Relaxed structures: P63/mmc Mg(0001) on Im-3m Li(110)

19 cells of Mg(0001) on 19 of Li(110), with [7-5-20] along [3-35]; the film is strained by +1.1% and −1.2% in the plane and +0.2% along its normal. The learned potential PET-MAD placed the film on the substrate, for up to three pairs of terminations. DFT then relaxed up to 6 Å on each side of the interface, with the rest of the substrate held and the rest of the film rigid, and the same atoms of each slab alone.

The interface (Li95Mg95), relaxed in r2SCAN+rVV10:
190
Lattice="-1.0028 11.3457 0 -14.0395 -2.8364 0 0 0 35.84" pbc="T T F"
Li -12.042 0.017 6.624
Li -9.034 0.017 6.624
Li -6.026 0.017 6.624
Li -3.017 0.017 6.624
Li -0.009 0.017 6.624
Li -13.045 2.853 6.624
Li -10.037 2.853 6.624
Li -7.028 2.853 6.624
Li -4.02 2.853 6.624
Li -1.011 2.853 6.624
Li -14.048 5.69 6.624
Li -11.04 5.69 6.624
Li -8.031 5.69 6.624
Li -5.023 5.69 6.624
Li -2.014 5.69 6.624
Li -12.042 8.526 6.624
Li -9.034 8.526 6.624
Li -6.026 8.526 6.624
Li -3.017 8.526 6.624
Li -13.032 -1.415 8.984
Li -10.023 -1.415 8.984
Li -7.015 -1.415 8.984
Li -14.035 1.421 8.984
Li -11.026 1.421 8.984
Li -8.018 1.421 8.984
Li -5.009 1.421 8.984
Li -2.001 1.421 8.984
Li -12.029 4.258 8.984
Li -9.02 4.258 8.984
Li -6.012 4.258 8.984
Li -3.004 4.258 8.984
Li -13.032 7.094 8.984
Li -10.023 7.094 8.984
Li -7.015 7.094 8.984
Li -4.006 7.094 8.984
Li -0.998 7.094 8.984
Li -5.009 9.931 8.984
Li -2.001 9.931 8.984
Li -12.034 0 11.4
Li -9.025 0 11.4
Li -6.017 0 11.4
Li -3.008 0 11.4
Li 0 0 11.4
Li -13.037 2.836 11.4
Li -10.028 2.836 11.4
Li -7.02 2.836 11.4
Li -4.011 2.836 11.4
Li -1.003 2.836 11.4
Li -14.039 5.673 11.4
Li -11.031 5.673 11.4
Li -8.023 5.673 11.4
Li -5.014 5.673 11.4
Li -2.006 5.673 11.4
Li -12.034 8.509 11.4
Li -9.025 8.509 11.4
Li -6.017 8.509 11.4
Li -3.008 8.509 11.4
Li -13.997 1.361 13.787
Li -11.017 1.443 13.79
Li -8.033 1.399 13.849
Li -5.055 1.383 13.784
Li -12.028 4.248 13.83
Li -5.945 4.24 13.788
Li -7.037 7.019 13.772
Li -12.994 7.072 13.757
Li -4.023 7.072 13.823
Li -7.969 9.893 13.832
Li -4.964 9.94 13.8
Li -13.017 -1.46 13.851
Li -9.997 -1.399 13.862
Li -2.024 1.379 13.868
Li -2.963 4.233 13.876
Li -8.993 4.26 13.856
Li -0.995 7.046 13.878
Li -10.023 7.109 13.851
Li -1.957 9.892 13.857
Li -6.018 8.429 16.097
Li -11.753 -0.034 16.219
Li -3.98 2.495 16.241
Li -13.238 2.817 16.24
Li -7.119 3.094 16.203
Li -10.826 5.48 16.24
Li -2.976 -0.224 16.303
Li -8.872 -0.009 16.307
Li -5.988 0.058 16.295
Li -0.147 0.11 16.271
Li -10.113 2.701 16.298
Li -0.881 2.943 16.296
Li -4.932 5.524 16.286
Li -2.076 5.636 16.327
Li -7.985 5.846 16.304
Li -13.883 5.869 16.259
Li -12.114 8.307 16.271
Li -2.917 8.338 16.291
Li -9.092 8.631 16.295
Mg -9.242 4.217 18.733
Mg -10.195 -1.977 18.779
Mg -7.316 -0.91 18.814
Mg -4.426 0.344 18.845
Mg -1.575 1.489 18.766
Mg -6.836 2.188 18.849
Mg -12.125 3.052 18.837
Mg -14.664 4.861 18.801
Mg -6.399 5.378 18.841
Mg -11.749 6.185 18.837
Mg -3.512 6.625 18.814
Mg -14.094 8.064 18.843
Mg -2.956 9.757 18.834
Mg -12.734 -0.155 18.851
Mg -9.786 1.091 18.851
Mg -3.93 3.546 18.851
Mg -1.009 4.63 18.862
Mg -8.825 7.307 18.852
Mg -5.891 8.548 18.883
Mg -12.04 -1.826 21.42
Mg -9.143 -0.619 21.416
Mg -0.908 -0.169 21.412
Mg -6.245 0.552 21.426
Mg -11.586 1.31 21.421
Mg -3.341 1.768 21.413
Mg -8.673 2.521 21.407
Mg -0.451 2.943 21.425
Mg -13.993 3.252 21.423
Mg -5.768 3.691 21.427
Mg -11.083 4.458 21.409
Mg -2.857 4.914 21.429
Mg -8.202 5.641 21.416
Mg -13.539 6.372 21.417
Mg -5.297 6.825 21.425
Mg -10.633 7.597 21.414
Mg -2.396 8.033 21.416
Mg -7.726 8.772 21.43
Mg -4.809 9.977 21.431
Mg -10.233 -2.057 24.001
Mg -7.33 -0.863 24.001
Mg -12.661 -0.117 24.001
Mg -4.427 0.331 24.001
Mg -9.758 1.078 24.001
Mg -1.525 1.525 24.001
Mg -6.855 2.272 24.001
Mg -12.186 3.018 24.001
Mg -3.952 3.466 24.001
Mg -9.283 4.213 24.001
Mg -1.05 4.66 24.001
Mg -14.614 4.959 24.001
Mg -6.38 5.407 24.001
Mg -11.711 6.153 24.001
Mg -3.477 6.601 24.001
Mg -8.808 7.348 24.001
Mg -14.139 8.094 24.001
Mg -5.905 8.542 24.001
Mg -3.002 9.736 24.001
Mg -12.039 -1.821 26.599
Mg -9.136 -0.627 26.599
Mg -0.903 -0.179 26.599
Mg -6.234 0.567 26.599
Mg -11.564 1.314 26.599
Mg -3.331 1.761 26.599
Mg -8.661 2.508 26.599
Mg -0.428 2.956 26.599
Mg -13.992 3.254 26.599
Mg -5.759 3.702 26.599
Mg -11.089 4.449 26.599
Mg -2.856 4.896 26.599
Mg -8.186 5.643 26.599
Mg -13.517 6.389 26.599
Mg -5.284 6.837 26.599
Mg -10.614 7.583 26.599
Mg -2.381 8.031 26.599
Mg -7.711 8.778 26.599
Mg -4.809 9.972 26.599
Mg -10.233 -2.058 29.216
Mg -7.33 -0.864 29.216
Mg -12.661 -0.118 29.216
Mg -4.427 0.33 29.216
Mg -9.758 1.077 29.216
Mg -1.524 1.525 29.216
Mg -6.855 2.271 29.216
Mg -12.186 3.017 29.216
Mg -3.952 3.465 29.216
Mg -9.283 4.212 29.216
Mg -1.049 4.66 29.216
Mg -14.614 4.958 29.216
Mg -6.38 5.406 29.216
Mg -11.711 6.152 29.216
Mg -3.477 6.6 29.216
Mg -8.808 7.347 29.216
Mg -14.139 8.093 29.216
Mg -5.905 8.541 29.216
Mg -3.002 9.735 29.216

The strained slab of P63/mmc Mg(0001) alone (Mg95), relaxed in r2SCAN+rVV10:
95
Lattice="-1.0028 11.3457 0 -14.0395 -2.8364 0 0 0 24" pbc="T T F"
Mg -10.232 -2.057 6.791
Mg -7.329 -0.864 6.789
Mg -12.659 -0.117 6.788
Mg -4.425 0.33 6.791
Mg -9.757 1.077 6.789
Mg -1.523 1.526 6.789
Mg -6.856 2.269 6.788
Mg -12.186 3.02 6.794
Mg -3.953 3.464 6.79
Mg -9.284 4.211 6.793
Mg -1.049 4.66 6.789
Mg -14.617 4.958 6.79
Mg -6.38 5.407 6.789
Mg -11.712 6.153 6.793
Mg -3.477 6.6 6.79
Mg -8.809 7.347 6.79
Mg -14.137 8.092 6.789
Mg -5.905 8.541 6.791
Mg -3.003 9.736 6.79
Mg -12.046 -1.821 9.406
Mg -9.144 -0.625 9.407
Mg -0.909 -0.178 9.405
Mg -6.239 0.568 9.404
Mg -11.571 1.311 9.404
Mg -3.337 1.763 9.407
Mg -8.669 2.507 9.408
Mg -0.435 2.957 9.406
Mg -14.001 3.255 9.406
Mg -5.768 3.704 9.403
Mg -11.098 4.448 9.409
Mg -2.864 4.898 9.406
Mg -8.197 5.643 9.405
Mg -13.528 6.39 9.405
Mg -5.294 6.838 9.407
Mg -10.623 7.586 9.406
Mg -2.39 8.031 9.405
Mg -7.72 8.78 9.406
Mg -4.816 9.973 9.406
Mg -10.233 -2.057 11.997
Mg -7.33 -0.863 11.997
Mg -12.661 -0.117 11.997
Mg -4.427 0.331 11.997
Mg -9.758 1.078 11.997
Mg -1.525 1.525 11.997
Mg -6.855 2.272 11.997
Mg -12.186 3.018 11.997
Mg -3.952 3.466 11.997
Mg -9.283 4.213 11.997
Mg -1.05 4.66 11.997
Mg -14.614 4.959 11.997
Mg -6.38 5.407 11.997
Mg -11.711 6.153 11.997
Mg -3.477 6.601 11.997
Mg -8.808 7.348 11.997
Mg -14.139 8.094 11.997
Mg -5.905 8.542 11.997
Mg -3.002 9.736 11.997
Mg -12.039 -1.821 14.595
Mg -9.136 -0.627 14.595
Mg -0.903 -0.179 14.595
Mg -6.234 0.567 14.595
Mg -11.564 1.314 14.595
Mg -3.331 1.761 14.595
Mg -8.661 2.508 14.595
Mg -0.428 2.956 14.595
Mg -13.992 3.254 14.595
Mg -5.759 3.702 14.595
Mg -11.089 4.449 14.595
Mg -2.856 4.896 14.595
Mg -8.186 5.643 14.595
Mg -13.517 6.389 14.595
Mg -5.284 6.837 14.595
Mg -10.614 7.583 14.595
Mg -2.381 8.031 14.595
Mg -7.711 8.778 14.595
Mg -4.809 9.972 14.595
Mg -10.233 -2.058 17.212
Mg -7.33 -0.864 17.212
Mg -12.661 -0.118 17.212
Mg -4.427 0.33 17.212
Mg -9.758 1.077 17.212
Mg -1.524 1.525 17.212
Mg -6.855 2.271 17.212
Mg -12.186 3.017 17.212
Mg -3.952 3.465 17.212
Mg -9.283 4.212 17.212
Mg -1.049 4.66 17.212
Mg -14.614 4.958 17.212
Mg -6.38 5.406 17.212
Mg -11.711 6.152 17.212
Mg -3.477 6.6 17.212
Mg -8.808 7.347 17.212
Mg -14.139 8.093 17.212
Mg -5.905 8.541 17.212
Mg -3.002 9.735 17.212
